Relaxed crystal structures

Ti2TaIr3 (Pmma), relaxed in r2SCAN:
{"group": "Pmma", "cell": {"a": 13.539, "b": 2.882, "c": 4.697}, "sites": [["Ti", "4i", 0.087, 0, 0.2382], ["Ta", "2e", 0.25, 0, 0.6428], ["Ir", "2f", 0.25, 0.5, 0.1311], ["Ir", "4j", 0.0759, 0.5, 0.7511]]}

Ir2TaGa (Fm-3m), relaxed in r2SCAN:
{"group": "Fm-3m", "cell": {"a": 6.265}, "sites": [["Ta", "4a", 0, 0, 0], ["Ga", "4b", 0.5, 0.5, 0.5], ["Ir", "8c", 0.25, 0.25, 0.25]]}

Ir2TaGa (I4/mmm), relaxed in r2SCAN:
{"group": "I4/mmm", "cell": {"a": 4.021, "c": 7.413}, "sites": [["Ir", "4d", 0, 0.5, 0.25], ["Ta", "2a", 0, 0, 0], ["Ga", "2b", 0, 0, 0.5]]}

Ir2TaGa (P4/mmm), relaxed in r2SCAN:
{"group": "P4/mmm", "cell": {"a": 4.055, "c": 3.676}, "sites": [["Ta", "1a", 0, 0, 0], ["Ga", "1c", 0.5, 0.5, 0], ["Ir", "2e", 0, 0.5, 0.5]]}

TaIr3Al2 (Pmma), relaxed in r2SCAN:
{"group": "Pmma", "cell": {"a": 13.302, "b": 2.902, "c": 4.539}, "sites": [["Al", "4i", 0.0839, 0, 0.1993], ["Ta", "2e", 0.25, 0, 0.6416], ["Ir", "2f", 0.25, 0.5, 0.1388], ["Ir", "4j", 0.0798, 0.5, 0.7081]]}

Ir2TaAl (I4/mmm), relaxed in LDA:
{"group": "I4/mmm", "cell": {"a": 4.008, "c": 7.243}, "sites": [["Ir", "4d", 0, 0.5, 0.25], ["Ta", "2a", 0, 0, 0], ["Al", "2b", 0, 0, 0.5]]}

Ta3Ir4Ga (P2/m), relaxed in r2SCAN:
{"group": "P2/m", "cell": {"a": 4.748, "b": 2.874, "c": 18.13, "beta": 89.74}, "sites": [["Ga", "2m", 0.1956, 0, 0.0636], ["Ta", "2m", 0.6051, 0, 0.1801], ["Ta", "2m", 0.9882, 0, 0.3125], ["Ta", "2m", 0.3351, 0, 0.4379], ["Ir", "2n", 0.7127, 0.5, 0.0561], ["Ir", "2n", 0.1036, 0.5, 0.1841], ["Ir", "2n", 0.4844, 0.5, 0.3058], ["Ir", "2n", 0.8312, 0.5, 0.4356]]}

Ta4Ir5Ga (P2/m), relaxed in r2SCAN:
{"group": "P2/m", "cell": {"a": 4.778, "b": 2.863, "c": 22.813, "beta": 94.43}, "sites": [["Ga", "2m", 0.2114, 0, 0.051], ["Ta", "2m", 0.6543, 0, 0.1426], ["Ta", "2m", 0.0771, 0, 0.2493], ["Ta", "2m", 0.4919, 0, 0.3491], ["Ta", "2m", 0.1514, 0, 0.4482], ["Ir", "2n", 0.7298, 0.5, 0.0443], ["Ir", "2n", 0.1544, 0.5, 0.1472], ["Ir", "2n", 0.5744, 0.5, 0.2437], ["Ir", "2n", 0.9803, 0.5, 0.3476], ["Ir", "2n", 0.6548, 0.5, 0.45]]}

Ta3Ir4Zn (P2/m), relaxed in LDA:
{"group": "P2/m", "cell": {"a": 4.68, "b": 2.853, "c": 17.922, "beta": 89.8}, "sites": [["Zn", "2m", 0.1647, 0, 0.0612], ["Ta", "2m", 0.5845, 0, 0.1769], ["Ta", "2m", 0.9828, 0, 0.3118], ["Ta", "2m", 0.3347, 0, 0.4377], ["Ir", "2n", 0.6748, 0.5, 0.0584], ["Ir", "2n", 0.0868, 0.5, 0.1863], ["Ir", "2n", 0.4813, 0.5, 0.3061], ["Ir", "2n", 0.8303, 0.5, 0.4359]]}

TaNb3Ir5Ga (P2/m), relaxed in LDA:
{"group": "P2/m", "cell": {"a": 4.715, "b": 2.838, "c": 22.474, "beta": 93.5}, "sites": [["Ga", "2m", 0.2306, 0, 0.0507], ["Nb", "2m", 0.669, 0, 0.1455], ["Nb", "2m", 0.0537, 0, 0.2473], ["Ta", "2m", 0.4253, 0, 0.3469], ["Nb", "2m", 0.8062, 0, 0.4491], ["Ir", "2n", 0.7383, 0.5, 0.0441], ["Ir", "2n", 0.1644, 0.5, 0.1448], ["Ir", "2n", 0.5506, 0.5, 0.2452], ["Ir", "2n", 0.9252, 0.5, 0.3479], ["Ir", "2n", 0.308, 0.5, 0.4489]]}

Ta3Ir4Ga (C2/m), relaxed in LDA:
{"group": "C2/m", "cell": {"a": 9.418, "b": 5.682, "c": 9.24, "beta": 104.23}, "sites": [["Ga", "4i", 0.1346, 0, 0.1298], ["Ta", "4i", 0.6489, 0, 0.132], ["Ta", "4i", 0.3775, 0, 0.3656], ["Ta", "4i", 0.8865, 0, 0.3778], ["Ir", "8j", 0.3942, 0.2522, 0.1153], ["Ir", "8j", 0.6304, 0.2481, 0.3758]]}

Ta4Ir5Ga (C2/m), relaxed in r2SCAN:
{"group": "C2/m", "cell": {"a": 9.533, "b": 5.747, "c": 11.359, "beta": 92.93}, "sites": [["Ga", "4i", 0.1104, 0, 0.1028], ["Ta", "4i", 0.6209, 0, 0.1043], ["Ta", "4i", 0.3115, 0, 0.2933], ["Ta", "4i", 0.8159, 0, 0.3048], ["Ta", "2c", 0, 0, 0.5], ["Ta", "2d", 0, 0.5, 0.5], ["Ir", "8j", 0.3705, 0.2525, 0.0922], ["Ir", "8j", 0.5619, 0.2496, 0.2967], ["Ir", "4f", 0.25, 0.25, 0.5]]}

Ta4Ir5Ga (C2/m), relaxed in LDA:
{"group": "C2/m", "cell": {"a": 9.453, "b": 5.674, "c": 11.24, "beta": 93.39}, "sites": [["Ga", "4i", 0.1105, 0, 0.103], ["Ta", "4i", 0.6204, 0, 0.1042], ["Ta", "4i", 0.3113, 0, 0.2938], ["Ta", "4i", 0.8146, 0, 0.3043], ["Ta", "2c", 0, 0, 0.5], ["Ta", "2d", 0, 0.5, 0.5], ["Ir", "8j", 0.3696, 0.2529, 0.0928], ["Ir", "8j", 0.561, 0.2498, 0.2971], ["Ir", "4f", 0.25, 0.25, 0.5]]}

Ta3Ir4Ga (C2/m), relaxed in r2SCAN:
{"group": "C2/m", "cell": {"a": 9.508, "b": 5.749, "c": 9.4, "beta": 105.51}, "sites": [["Ga", "4i", 0.8167, 0, 0.3725], ["Ta", "4i", 0.3292, 0, 0.3663], ["Ta", "4i", 0.9407, 0, 0.1319], ["Ta", "4i", 0.4512, 0, 0.1256], ["Ir", "8j", 0.0859, 0.2485, 0.385], ["Ir", "8j", 0.6929, 0.2523, 0.1239]]}

Ta4Ir5Al (P2/m), relaxed in r2SCAN:
{"group": "P2/m", "cell": {"a": 4.703, "b": 2.904, "c": 22.646, "beta": 91.32}, "sites": [["Al", "2m", 0.2461, 0, 0.0468], ["Ta", "2m", 0.7284, 0, 0.148], ["Ta", "2m", 0.0953, 0, 0.246], ["Ta", "2m", 0.433, 0, 0.3458], ["Ta", "2m", 0.8026, 0, 0.4472], ["Ir", "2n", 0.747, 0.5, 0.0462], ["Ir", "2n", 0.2246, 0.5, 0.1391], ["Ir", "2n", 0.5883, 0.5, 0.245], ["Ir", "2n", 0.9369, 0.5, 0.3477], ["Ir", "2n", 0.3047, 0.5, 0.4502]]}
